Relaxed surfaces of Ti2Sn (I4/mcm)

Miller indices refer to the conventional cell with roughly a = 6.4 Å, c = 5.5 Å. A slab's termination, or an adsorbate's site, needn't be the most stable one. Unless it was free, the lattice is the bulk crystal's, which may come from another functional.

A (211) slab (10 Sn and 20 Ti atoms), relaxed in PBEsol with the first 11 atoms held:
30
Lattice="5.285 0 0 -1.0017 8.3636 0 0 0 27.0992" pbc="T T F"
Sn 0.714 5.862 12.148
Ti 4.677 1.261 12.417
Ti 1.929 3.369 12.607
Ti 3.356 6.381 12.956
Ti 1.609 0.125 13.146
Sn 4.571 3.887 13.415
Sn 3.143 1.912 14.682
Ti 0.82 5.673 14.951
Ti 3.356 7.782 15.141
Ti 0.501 2.43 15.49
Ti 3.037 4.538 15.679
Sn 1.286 3.423 7.672
Sn 4.586 1.319 8.076
Ti 1.942 0.354 8.291
Ti 3.842 4.077 8.427
Ti 3.658 6.862 8.386
Ti 0.725 5.786 9.156
Ti 2.849 2.167 10.277
Ti 0.212 3.169 10.441
Ti 0.605 0.046 10.465
Ti 3.373 5.127 10.647
Sn 2.274 7.81 10.66
Sn 0.68 8.279 15.933
Ti 3.191 1.972 17.325
Ti 0.694 3.882 17.495
Sn -0.712 6.314 17.495
Ti 1.958 6.607 17.713
Ti 0.218 0.828 18.103
Sn 3.132 4.222 18.815
Sn 2.737 0.416 19.453

A (112) slab (10 Sn and 20 Ti atoms), relaxed in PBEsol with the first 8 atoms held:
30
Lattice="5.285 0 0 0 9.03 0 0 0 25.4357" pbc="T T F"
Ti 5.103 6.773 11.046
Ti 3.463 2.258 12.043
Sn 4.997 0 12.718
Sn 4.997 4.515 12.718
Ti 2.355 5.475 12.718
Ti 2.355 8.07 12.718
Ti 1.246 2.258 13.392
Ti 4.891 6.773 14.39
Sn 2.393 4.583 7.61
Sn 2.393 8.962 7.61
Ti 0.84 2.258 7.871
Ti 5.092 5.362 8.356
Ti 5.092 8.183 8.356
Ti 3.613 2.258 8.924
Ti 2.02 6.773 9.523
Ti 0.863 0.906 10.263
Ti 0.863 3.609 10.263
Sn 3.448 4.564 10.372
Sn 3.448 8.981 10.372
Sn 1.261 4.564 15.063
Sn 1.261 8.981 15.063
Ti 3.847 0.906 15.173
Ti 3.847 3.609 15.173
Ti 2.689 6.773 15.913
Ti 1.096 2.258 16.511
Ti 4.903 5.362 17.08
Ti 4.903 8.183 17.08
Ti 3.869 2.258 17.565
Sn 2.316 4.583 17.826
Sn 2.316 8.962 17.826

A (213) slab (14 Sn and 28 Ti atoms), relaxed in PBEsol with the first 15 atoms held:
42
Lattice="5.285 0 0 -1.4277 13.7468 0 0 0 25.7697" pbc="T T F"
Sn 3.569 7.896 11.483
Ti 0.927 8.842 11.647
Ti -0.182 5.556 11.762
Ti 3.463 0.937 11.975
Ti 0.927 11.399 12.09
Sn 3.569 12.345 12.254
Sn -0.288 3.047 13.024
Ti 2.355 3.993 13.188
Ti 1.246 0.707 13.304
Ti 3.463 9.835 13.516
Ti 2.355 6.549 13.631
Sn -0.288 7.495 13.795
Sn -0.288 11.944 14.566
Ti 2.355 12.89 14.73
Ti 1.246 9.605 14.845
Ti 3.377 5.434 8.539
Sn 0.749 4.391 8.611
Sn 2.647 8.209 8.678
Ti 2.538 1.582 8.851
Ti 4.94 1.598 8.86
Ti 0.044 7.181 9.4
Ti 0.931 10.378 9.408
Sn 2.382 12.814 9.418
Ti 3.688 10.372 10.402
Ti -0.208 13.551 10.381
Sn 3.675 3.433 10.521
Ti 2.165 5.721 10.802
Ti 1.143 2.425 10.893
Ti 3.792 1.714 15.114
Ti -0.239 5.006 15.057
Sn 1.218 2.667 15.561
Ti 2.613 5.035 15.797
Ti 3.495 8.04 15.951
Ti 0.694 0.109 16.437
Ti 3.331 10.847 16.397
Sn 0.941 7.35 16.546
Sn 0.74 11.373 17.238
Ti 3.495 0.137 17.349
Ti 4.306 3.015 17.404
Ti 1.448 4.732 17.74
Sn 4.183 5.794 17.99
Sn 1.639 2.006 18.399

A (310) slab (12 Sn and 24 Ti atoms), relaxed in PBEsol with the first 16 atoms held:
36
Lattice="5.4938 0 0 -2.7469 10.0959 0 0 0 26.815" pbc="T T F"
Ti 0 5.628 11.237
Sn -1.373 8.077 11.388
Sn 1.373 8.077 11.388
Ti 2.747 0.429 11.539
Ti 2.747 3.887 11.818
Ti 2.747 6.208 12.978
Ti 2.747 9.667 13.257
Sn 1.373 2.019 13.408
Sn 4.12 2.019 13.408
Ti 0 4.468 13.558
Ti 0 7.926 13.837
Ti 2.747 0.151 14.997
Ti 2.747 3.609 15.276
Sn -1.373 6.058 15.427
Sn 1.373 6.058 15.427
Ti 2.747 8.506 15.578
Sn 2.76 8.531 7.979
Ti 0.044 1.559 8.259
Sn 4.163 4.16 8.653
Ti 0.03 6.801 8.859
Ti 0.003 9.469 8.974
Sn 1.377 4.137 9.093
Ti 2.851 1.795 9.507
Ti 2.809 6.336 9.761
Ti -0.019 0.164 10.248
Ti -0.037 2.582 10.999
Ti 0.037 1.456 15.816
Ti 0.019 3.875 16.567
Ti -0.062 7.799 17.054
Ti 2.643 2.243 17.308
Sn 1.369 9.997 17.722
Ti 2.743 4.665 17.841
Ti 2.717 7.333 17.956
Sn -1.416 9.974 18.162
Ti -0.044 2.479 18.556
Sn -0.013 5.604 18.836

A (314) slab (20 Sn and 40 Ti atoms), relaxed in PBEsol with the first 22 atoms held:
60
Lattice="5.285 0 0 2.4295 18.6599 0 0 0 25.8998" pbc="T T F"
Sn 3.569 2.894 10.842
Sn 2.142 12.224 10.842
Ti 3.676 9.87 10.927
Ti 4.784 13.153 11.083
Ti 4.784 15.665 11.736
Ti 3.463 0.289 11.893
Sn 3.569 7.264 11.977
Sn 7.427 16.594 11.977
Ti 5.103 4.91 12.062
Ti 6.212 8.193 12.219
Ti 6.212 10.705 12.872
Ti 2.035 13.988 13.028
Sn 4.997 2.304 13.113
Sn 3.569 11.634 13.113
Ti 3.676 18.609 13.198
Ti 2.355 3.233 13.355
Ti 2.355 5.745 14.007
Sn 4.997 6.674 14.249
Ti 3.463 9.028 14.164
Sn 3.569 16.004 14.249
Ti 5.103 13.649 14.334
Ti 6.212 16.933 14.49
Sn 6.16 8.175 7.099
Ti 3.007 6.212 7.767
Sn 2.992 17.015 7.77
Ti 3.723 9.201 8.039
Sn 2.415 3.531 8.127
Sn 6.365 12.768 8.131
Ti 1.91 0.809 8.263
Ti 3.779 11.927 8.719
Ti 4.621 1.133 8.769
Ti 4.654 14.877 8.916
Ti 5.111 4.442 9.093
Sn 5.918 17.307 9.435
Ti 5.943 10.213 9.505
Ti 4.775 7.051 9.561
Sn 2.058 7.875 9.711
Ti 2.212 14.843 9.879
Ti 3.451 18.216 10.389
Ti 0.969 2.238 10.638
Ti 2.161 5.241 10.643
Ti 3.678 0.868 14.872
Ti 4.847 4.136 15.183
Ti 1.182 8.66 15.182
Ti 2.141 11.992 15.373
Sn 1.134 1.748 15.618
Sn 4.947 10.865 15.684
Ti 2.045 14.566 16.063
Ti 2.711 17.853 16.235
Ti 2.472 4.058 16.336
Ti 3.459 7.064 16.392
Sn 4.832 15.697 16.892
Sn 0.913 6.356 16.988
Ti 2.678 9.916 16.961
Ti 5.013 13.036 17.244
Ti 5.144 18.496 17.156
Ti 4.286 1.719 17.514
Ti 4.982 4.015 17.842
Sn 2.365 12.578 18.112
Sn 1.748 2.183 18.602

A (101) slab (8 Sn and 16 Ti atoms), relaxed in PBEsol:
24
Lattice="5.285 0 0 -1.4277 5.0885 0 0 0 30.1613" pbc="T T F"
Sn -0.607 4.391 7.39
Ti 1.215 2.057 7.724
Ti 3.634 0.299 8.46
Ti 3.39 2.728 9.463
Sn 0.673 3.642 9.906
Ti 0.628 0.843 10.121
Ti 3.807 0.103 11.514
Sn 2.171 2.396 11.924
Ti -0.442 3.203 12.482
Ti 0.909 0.495 13.58
Sn 3.543 1.3 14.053
Ti 2.033 3.62 14.468
Ti -0.179 2.987 15.693
Sn 5.023 0.219 16.108
Ti 2.372 1.024 16.582
Ti 2.296 3.404 17.679
Sn -0.317 4.212 18.237
Ti 4.759 1.416 18.648
Ti 2.653 0.676 20.04
Sn 1.181 2.966 20.255
Ti 3.749 3.879 20.698
Ti 4.933 1.22 21.701
Ti 0.639 4.55 22.437
Sn 2.46 2.216 22.771

A (213) slab (14 Sn and 28 Ti atoms), relaxed in PBEsol with the first 18 atoms held:
42
Lattice="5.285 0 0 -1.4277 13.7468 0 0 0 25.2781" pbc="T T F"
Ti 2.035 5.787 10.433
Ti 0.927 2.501 10.548
Sn 3.569 3.447 10.712
Sn 3.569 7.896 11.483
Ti 0.927 8.842 11.647
Ti -0.182 5.556 11.762
Ti 3.463 0.937 11.975
Ti 0.927 11.399 12.09
Sn 3.569 12.345 12.254
Sn -0.288 3.047 13.024
Ti 2.355 3.993 13.188
Ti 1.246 0.707 13.304
Ti 3.463 9.835 13.516
Ti 2.355 6.549 13.631
Sn -0.288 7.495 13.795
Sn -0.288 11.944 14.566
Ti 2.355 12.89 14.73
Ti 1.246 9.605 14.845
Sn 0.704 12.824 7.399
Ti 0.806 1.571 8
Sn 2.351 3.963 8.048
Ti 3.654 11.179 7.966
Sn 2.524 8.31 8.665
Ti 3.353 1.44 8.845
Ti -0.181 4.689 8.9
Ti 0.831 10.474 9.302
Ti -0.075 7.519 9.375
Sn 2.323 12.72 9.807
Ti -0.285 13.575 10.213
Ti 3.762 10.355 10.428
Ti -0.48 5.036 14.85
Ti 3.566 1.816 15.065
Sn 0.959 2.671 15.471
Ti 3.357 7.872 15.903
Ti 2.45 4.917 15.976
Ti 1.356 0.204 16.434
Ti 3.463 10.702 16.378
Sn 0.757 7.081 16.613
Sn 0.93 11.428 17.23
Ti 3.904 0.073 17.278
Ti -0.372 4.213 17.312
Sn 2.577 2.568 17.879

A (314) slab (20 Sn and 40 Ti atoms), relaxed in PBEsol with the first 20 atoms held:
60
Lattice="5.285 0 0 2.4295 18.6599 0 0 0 26.5393" pbc="T T F"
Ti 4.784 13.153 11.24
Ti 4.784 15.665 11.893
Ti 3.463 0.289 12.049
Sn 3.569 7.264 12.134
Sn 7.427 16.594 12.134
Ti 5.103 4.91 12.219
Ti 6.212 8.193 12.375
Ti 6.212 10.705 13.028
Ti 2.035 13.988 13.185
Sn 4.997 2.304 13.27
Sn 3.569 11.634 13.27
Ti 3.676 18.609 13.355
Ti 2.355 3.233 13.511
Ti 2.355 5.745 14.164
Ti 3.463 9.028 14.32
Sn 4.997 6.674 14.405
Sn 3.569 16.004 14.405
Ti 5.103 13.649 14.49
Ti 6.212 16.933 14.647
Ti 3.782 0.785 15.299
Sn 4.907 17.684 7.205
Ti 2.343 16.812 7.799
Ti 0.897 1.228 7.997
Sn 2.367 3.625 8.344
Sn 6.005 12.536 8.434
Ti 3.555 11.057 8.933
Ti 4.585 14.987 8.93
Ti 3.68 1.069 8.996
Ti 5.079 4.299 9.289
Sn 2.486 7.997 9.346
Sn 5.9 17.182 9.868
Ti 5.175 7.059 9.971
Ti 2.128 14.827 9.993
Ti 3.317 18.071 10.041
Ti 6.029 10.057 10.152
Ti 0.847 2.03 10.647
Ti 2.091 5.371 10.691
Sn 2.124 12.266 10.946
Sn 3.436 2.948 10.993
Ti 3.676 9.837 11.276
Ti 4.891 4.101 15.263
Sn 5.13 10.99 15.546
Sn 1.157 1.671 15.593
Ti 1.19 8.567 15.849
Ti 2.434 11.907 15.893
Ti 2.538 3.881 16.387
Ti 2.394 14.527 16.498
Ti 3.583 17.771 16.546
Ti 3.392 6.879 16.568
Sn 5.095 15.416 16.671
Sn 0.796 5.941 17.194
Ti 3.487 9.639 17.25
Ti 4.886 12.869 17.543
Ti 5.012 2.88 17.606
Ti 6.411 17.611 17.61
Sn 2.561 1.402 18.105
Sn 6.2 10.313 18.196
Ti 2.385 12.71 18.543
Ti 3.368 15.785 18.74
Sn 6.089 14.913 19.334
